Relaxed crystal structures

TiSi3 (P4/nmm), relaxed in r2SCAN:
{"group": "P4/nmm", "origin": 2, "cell": {"a": 3.418, "c": 10.143}, "sites": [["Ti", "2c", 0.25, 0.25, 0.1982], ["Si", "2a", 0.75, 0.25, 0], ["Si", "2c", 0.25, 0.25, 0.4482], ["Si", "2c", 0.25, 0.25, 0.6916]]}

TiSi3 (Cmcm), relaxed in r2SCAN:
{"group": "Cmcm", "cell": {"a": 3.502, "b": 20.414, "c": 3.587}, "sites": [["Ti", "4c", 0, 0.8468, 0.25], ["Si", "4c", 0, 0.0372, 0.25], ["Si", "4c", 0, 0.6134, 0.25], ["Si", "4c", 0, 0.2487, 0.25]]}

TiSi3 (Cmcm), relaxed in r2SCAN:
{"group": "Cmcm", "cell": {"a": 3.354, "b": 20.151, "c": 3.445}, "sites": [["Ti", "4c", 0, 0.4054, 0.25], ["Si", "4c", 0, 0.0389, 0.25], ["Si", "4c", 0, 0.1575, 0.25], ["Si", "4c", 0, 0.2779, 0.25]]}

TiSi3 (Cmcm), relaxed in r2SCAN:
{"group": "Cmcm", "cell": {"a": 3.566, "b": 18.107, "c": 3.628}, "sites": [["Ti", "4c", 0, 0.4201, 0.25], ["Si", "4c", 0, 0.043, 0.25], ["Si", "4c", 0, 0.6843, 0.25], ["Si", "4c", 0, 0.8147, 0.25]]}

TiSi3 (Pmma), relaxed in r2SCAN:
{"group": "Pmma", "cell": {"a": 3.607, "b": 3.593, "c": 96.169}, "sites": [["Ti", "2f", 0.25, 0.5, 0.9857], ["Ti", "2e", 0.25, 0, 0.0554], ["Ti", "2e", 0.25, 0, 0.9161], ["Ti", "2f", 0.25, 0.5, 0.125], ["Ti", "2f", 0.25, 0.5, 0.8464], ["Ti", "2e", 0.25, 0, 0.1947], ["Ti", "2e", 0.25, 0, 0.7768], ["Ti", "2f", 0.25, 0.5, 0.2643], ["Ti", "2f", 0.25, 0.5, 0.7072], ["Ti", "2e", 0.25, 0, 0.3338], ["Si", "2e", 0.25, 0, 0.0082], ["Si", "2f", 0.25, 0.5, 0.0348], ["Si", "2e", 0.25, 0, 0.9651], ["Si", "2f", 0.25, 0.5, 0.9385], ["Si", "2f", 0.25, 0.5, 0.0778], ["Si", "2e", 0.25, 0, 0.1044], ["Si", "2f", 0.25, 0.5, 0.8955], ["Si", "2e", 0.25, 0, 0.8689], ["Si", "2e", 0.25, 0, 0.1475], ["Si", "2f", 0.25, 0.5, 0.1741], ["Si", "2e", 0.25, 0, 0.8258], ["Si", "2f", 0.25, 0.5, 0.7992], ["Si", "2f", 0.25, 0.5, 0.2172], ["Si", "2e", 0.25, 0, 0.2438], ["Si", "2f", 0.25, 0.5, 0.7561], ["Si", "2e", 0.25, 0, 0.7294], ["Si", "2e", 0.25, 0, 0.287], ["Si", "2f", 0.25, 0.5, 0.3138], ["Si", "2e", 0.25, 0, 0.6864], ["Si", "2f", 0.25, 0.5, 0.6572], ["Si", "2f", 0.25, 0.5, 0.3587], ["Si", "2e", 0.25, 0, 0.3738], ["Si", "2e", 0.25, 0, 0.6113], ["Si", "2f", 0.25, 0.5, 0.5964], ["Si", "2f", 0.25, 0.5, 0.4184], ["Si", "2e", 0.25, 0, 0.4333], ["Si", "2e", 0.25, 0, 0.5519], ["Si", "2f", 0.25, 0.5, 0.537], ["Si", "2f", 0.25, 0.5, 0.4777], ["Si", "2e", 0.25, 0, 0.4926]]}

TiSi3 (Cmcm), relaxed in r2SCAN:
{"group": "Cmcm", "cell": {"a": 3.594, "b": 189.886, "c": 3.608}, "sites": [["Ti", "4c", 0, 0.4162, 0.25], ["Ti", "4c", 0, 0.5986, 0.25], ["Ti", "4c", 0, 0.8806, 0.25], ["Ti", "4c", 0, 0.1338, 0.25], ["Ti", "4c", 0, 0.3454, 0.25], ["Ti", "4c", 0, 0.6691, 0.25], ["Ti", "4c", 0, 0.8101, 0.25], ["Ti", "4c", 0, 0.2043, 0.25], ["Ti", "4c", 0, 0.2749, 0.25], ["Ti", "4c", 0, 0.7396, 0.25], ["Si", "4c", 0, 0.0037, 0.25], ["Si", "4c", 0, 0.5113, 0.25], ["Si", "4c", 0, 0.4812, 0.25], ["Si", "4c", 0, 0.9737, 0.25], ["Si", "4c", 0, 0.0338, 0.25], ["Si", "4c", 0, 0.5413, 0.25], ["Si", "4c", 0, 0.4512, 0.25], ["Si", "4c", 0, 0.9436, 0.25], ["Si", "4c", 0, 0.0645, 0.25], ["Si", "4c", 0, 0.5732, 0.25], ["Si", "4c", 0, 0.9258, 0.25], ["Si", "4c", 0, 0.0872, 0.25], ["Si", "4c", 0, 0.9045, 0.25], ["Si", "4c", 0, 0.109, 0.25], ["Si", "4c", 0, 0.3911, 0.25], ["Si", "4c", 0, 0.6224, 0.25], ["Si", "4c", 0, 0.3693, 0.25], ["Si", "4c", 0, 0.6442, 0.25], ["Si", "4c", 0, 0.8558, 0.25], ["Si", "4c", 0, 0.1577, 0.25], ["Si", "4c", 0, 0.834, 0.25], ["Si", "4c", 0, 0.1795, 0.25], ["Si", "4c", 0, 0.3205, 0.25], ["Si", "4c", 0, 0.693, 0.25], ["Si", "4c", 0, 0.2988, 0.25], ["Si", "4c", 0, 0.7147, 0.25], ["Si", "4c", 0, 0.7853, 0.25], ["Si", "4c", 0, 0.2282, 0.25], ["Si", "4c", 0, 0.7635, 0.25], ["Si", "4c", 0, 0.25, 0.25]]}

TiSi3 (Imma), relaxed in r2SCAN:
{"group": "Imma", "cell": {"a": 3.597, "b": 3.606, "c": 192.109}, "sites": [["Ti", "4e", 0, 0.25, 0.5071], ["Ti", "4e", 0, 0.25, 0.0277], ["Ti", "4e", 0, 0.25, 0.4581], ["Ti", "4e", 0, 0.25, 0.9375], ["Ti", "4e", 0, 0.25, 0.0768], ["Ti", "4e", 0, 0.25, 0.5973], ["Ti", "4e", 0, 0.25, 0.8884], ["Ti", "4e", 0, 0.25, 0.3679], ["Ti", "4e", 0, 0.25, 0.6463], ["Ti", "4e", 0, 0.25, 0.1668], ["Si", "4e", 0, 0.25, 0.0041], ["Si", "4e", 0, 0.25, 0.9826], ["Si", "4e", 0, 0.25, 0.4826], ["Si", "4e", 0, 0.25, 0.5307], ["Si", "4e", 0, 0.25, 0.9611], ["Si", "4e", 0, 0.25, 0.0522], ["Si", "4e", 0, 0.25, 0.5522], ["Si", "4e", 0, 0.25, 0.4345], ["Si", "4e", 0, 0.25, 0.5737], ["Si", "4e", 0, 0.25, 0.913], ["Si", "4e", 0, 0.25, 0.413], ["Si", "4e", 0, 0.25, 0.1004], ["Si", "4e", 0, 0.25, 0.3914], ["Si", "4e", 0, 0.25, 0.1219], ["Si", "4e", 0, 0.25, 0.6219], ["Si", "4e", 0, 0.25, 0.8647], ["Si", "4e", 0, 0.25, 0.1435], ["Si", "4e", 0, 0.25, 0.8431], ["Si", "4e", 0, 0.25, 0.3433], ["Si", "4e", 0, 0.25, 0.6713], ["Si", "4e", 0, 0.25, 0.8207], ["Si", "4e", 0, 0.25, 0.1869], ["Si", "4e", 0, 0.25, 0.3057], ["Si", "4e", 0, 0.25, 0.7018], ["Si", "4e", 0, 0.25, 0.7908], ["Si", "4e", 0, 0.25, 0.2166], ["Si", "4e", 0, 0.25, 0.276], ["Si", "4e", 0, 0.25, 0.7314], ["Si", "4e", 0, 0.25, 0.7611], ["Si", "4e", 0, 0.25, 0.2463]]}

TiSi3 (I4/mmm), relaxed in r2SCAN:
{"group": "I4/mmm", "cell": {"a": 3.624, "c": 8.389}, "sites": [["Ti", "2a", 0, 0, 0], ["Si", "2b", 0, 0, 0.5], ["Si", "4d", 0, 0.5, 0.25]]}

TiSi3 (P21/m), relaxed in r2SCAN:
{"group": "P2_1/m", "cell": {"a": 6.969, "b": 3.607, "c": 48.994, "beta": 90.72}, "sites": [["Ti", "2e", 0.2525, 0.75, 0.0285], ["Ti", "2e", 0.7525, 0.75, 0.0285], ["Ti", "2e", 0.0096, 0.25, 0.1095], ["Ti", "2e", 0.5097, 0.25, 0.1095], ["Ti", "2e", 0.0147, 0.75, 0.1664], ["Ti", "2e", 0.5149, 0.75, 0.1664], ["Ti", "2e", 0.2717, 0.25, 0.2471], ["Ti", "2e", 0.7712, 0.25, 0.2475], ["Ti", "2e", 0.2783, 0.75, 0.3059], ["Ti", "2e", 0.7793, 0.75, 0.3032], ["Si", "2e", 0.0014, 0.25, 0.016], ["Si", "2e", 0.5014, 0.25, 0.016], ["Si", "2e", 0.2561, 0.25, 0.0687], ["Si", "2e", 0.7561, 0.25, 0.0687], ["Si", "2e", 0.0061, 0.75, 0.0692], ["Si", "2e", 0.5061, 0.75, 0.0692], ["Si", "2e", 0.2608, 0.75, 0.122], ["Si", "2e", 0.7609, 0.75, 0.122], ["Si", "2e", 0.2636, 0.25, 0.1539], ["Si", "2e", 0.7637, 0.25, 0.154], ["Si", "2e", 0.0185, 0.25, 0.2067], ["Si", "2e", 0.5182, 0.25, 0.2067], ["Si", "2e", 0.2682, 0.75, 0.2071], ["Si", "2e", 0.7683, 0.75, 0.2073], ["Si", "2e", 0.0246, 0.75, 0.2601], ["Si", "2e", 0.5217, 0.75, 0.26], ["Si", "2e", 0.0282, 0.25, 0.2921], ["Si", "2e", 0.5271, 0.25, 0.2924], ["Si", "2e", 0.2819, 0.25, 0.3475], ["Si", "2e", 0.767, 0.25, 0.3427], ["Si", "2e", 0.0129, 0.75, 0.348], ["Si", "2e", 0.5352, 0.75, 0.3444], ["Si", "2e", 0.9034, 0.75, 0.395], ["Si", "2e", 0.3785, 0.25, 0.3948], ["Si", "2e", 0.0693, 0.25, 0.4141], ["Si", "2e", 0.5699, 0.75, 0.4087], ["Si", "2e", 0.0695, 0.25, 0.4615], ["Si", "2e", 0.5717, 0.75, 0.4578], ["Si", "2e", 0.2541, 0.75, 0.4763], ["Si", "2e", 0.7434, 0.25, 0.4757]]}

Ti3Si7 (Cmcm), relaxed in r2SCAN:
{"group": "Cmcm", "cell": {"a": 3.544, "b": 45.117, "c": 3.586}, "sites": [["Ti", "4c", 0, 0.4693, 0.25], ["Ti", "4c", 0, 0.1184, 0.25], ["Ti", "4c", 0, 0.8187, 0.25], ["Si", "4c", 0, 0.0174, 0.25], ["Si", "4c", 0, 0.5745, 0.25], ["Si", "4c", 0, 0.9253, 0.25], ["Si", "4c", 0, 0.3684, 0.25], ["Si", "4c", 0, 0.6664, 0.25], ["Si", "4c", 0, 0.2236, 0.25], ["Si", "4c", 0, 0.276, 0.25]]}

TiSi3 (P-1), relaxed in r2SCAN:
{"group": "P-1", "cell": {"a": 3.594, "b": 3.611, "c": 95.007, "alpha": 89.02, "beta": 90.65, "gamma": 89.9}, "sites": [["Ti", "2i", 0.6526, 0.8984, 0.1681], ["Ti", "2i", 0.6611, 0.3887, 0.1972], ["Ti", "2i", 0.1732, 0.8684, 0.2388], ["Ti", "2i", 0.1821, 0.3556, 0.2677], ["Ti", "2i", 0.6944, 0.8367, 0.3093], ["Ti", "2i", 0.7029, 0.3236, 0.3382], ["Ti", "2i", 0.2151, 0.8047, 0.3798], ["Ti", "2i", 0.2235, 0.2916, 0.4087], ["Ti", "2i", 0.7356, 0.7727, 0.4503], ["Ti", "2i", 0.744, 0.2595, 0.4792], ["Si", "2i", 0.0024, 0.2467, 0.0075], ["Si", "2i", 0.5071, 0.2405, 0.0225], ["Si", "2i", 0.5119, 0.7339, 0.0375], ["Si", "2i", 0.0165, 0.7281, 0.0525], ["Si", "2i", 0.0212, 0.2214, 0.0675], ["Si", "2i", 0.5258, 0.2157, 0.0825], ["Si", "2i", 0.5328, 0.7095, 0.0976], ["Si", "2i", 0.037, 0.7293, 0.1126], ["Si", "2i", 0.0283, 0.2284, 0.1283], ["Si", "2i", 0.5893, 0.3686, 0.1462], ["Si", "2i", 0.1386, 0.8512, 0.1487], ["Si", "2i", 0.1529, 0.3991, 0.1746], ["Si", "2i", 0.1591, 0.8907, 0.1912], ["Si", "2i", 0.1673, 0.3776, 0.2181], ["Si", "2i", 0.667, 0.8781, 0.218], ["Si", "2i", 0.6751, 0.3658, 0.245], ["Si", "2i", 0.6802, 0.8583, 0.2615], ["Si", "2i", 0.6883, 0.3461, 0.2885], ["Si", "2i", 0.1882, 0.8461, 0.2885], ["Si", "2i", 0.1962, 0.3339, 0.3155], ["Si", "2i", 0.2011, 0.8264, 0.332], ["Si", "2i", 0.2091, 0.3142, 0.359], ["Si", "2i", 0.7089, 0.8142, 0.359], ["Si", "2i", 0.7169, 0.3019, 0.386], ["Si", "2i", 0.7217, 0.7944, 0.4025], ["Si", "2i", 0.7297, 0.2821, 0.4295], ["Si", "2i", 0.2294, 0.7822, 0.4295], ["Si", "2i", 0.2374, 0.2698, 0.4565], ["Si", "2i", 0.2422, 0.7623, 0.473], ["Si", "2i", 0.2502, 0.25, 0.5]]}

TiSi3 (P21/c), relaxed in r2SCAN:
{"group": "P2_1/c", "cell": {"a": 49.864, "b": 3.635, "c": 6.979, "beta": 91.05}, "sites": [["Ti", "4e", 0.0278, 0.25, 0.2536], ["Ti", "4e", 0.1073, 0.7498, 0.0141], ["Ti", "4e", 0.1625, 0.7499, 0.2713], ["Ti", "4e", 0.2422, 0.2494, 0.0318], ["Ti", "4e", 0.2963, 0.2391, 0.2866], ["Si", "4e", 0.0156, 0.75, 0.002], ["Si", "4e", 0.0674, 0.75, 0.2588], ["Si", "4e", 0.0678, 0.25, 0.0089], ["Si", "4e", 0.1191, 0.25, 0.2656], ["Si", "4e", 0.1515, 0.25, 0.0198], ["Si", "4e", 0.2026, 0.2495, 0.2767], ["Si", "4e", 0.2029, 0.7509, 0.0267], ["Si", "4e", 0.2551, 0.7492, 0.2831], ["Si", "4e", 0.2875, 0.7441, 0.0363], ["Si", "4e", 0.3347, -0.0021, 0.0331], ["Si", "4e", 0.3508, 0.4958, 0.8636], ["Si", "4e", 0.3977, 0.0079, 0.3357], ["Si", "4e", 0.4133, 0.5065, 0.1618], ["Si", "4e", 0.4606, 0.5009, 0.1706], ["Si", "4e", 0.4764, 0.0004, 0.997]]}

TiSi3 (P21/c), relaxed in r2SCAN:
{"group": "P2_1/c", "cell": {"a": 30.194, "b": 3.647, "c": 6.956, "beta": 87.1}, "sites": [["Ti", "4e", 0.0461, 0.2499, 0.2399], ["Ti", "4e", 0.1778, 0.7497, 0.961], ["Ti", "4e", 0.2671, 0.7396, 0.189], ["Si", "4e", 0.0258, 0.7501, 0.9943], ["Si", "4e", 0.1119, 0.7494, 0.2256], ["Si", "4e", 0.1126, 0.2509, 0.9753], ["Si", "4e", 0.199, 0.2495, 0.206], ["Si", "4e", 0.2527, 0.2442, 0.9431], ["Si", "4e", 0.3309, 0.4985, 0.9151], ["Si", "4e", 0.3575, 0.9963, 0.738], ["Si", "4e", 0.4351, 0.5068, 0.187], ["Si", "4e", 0.4609, 0.0053, 0.0061]]}
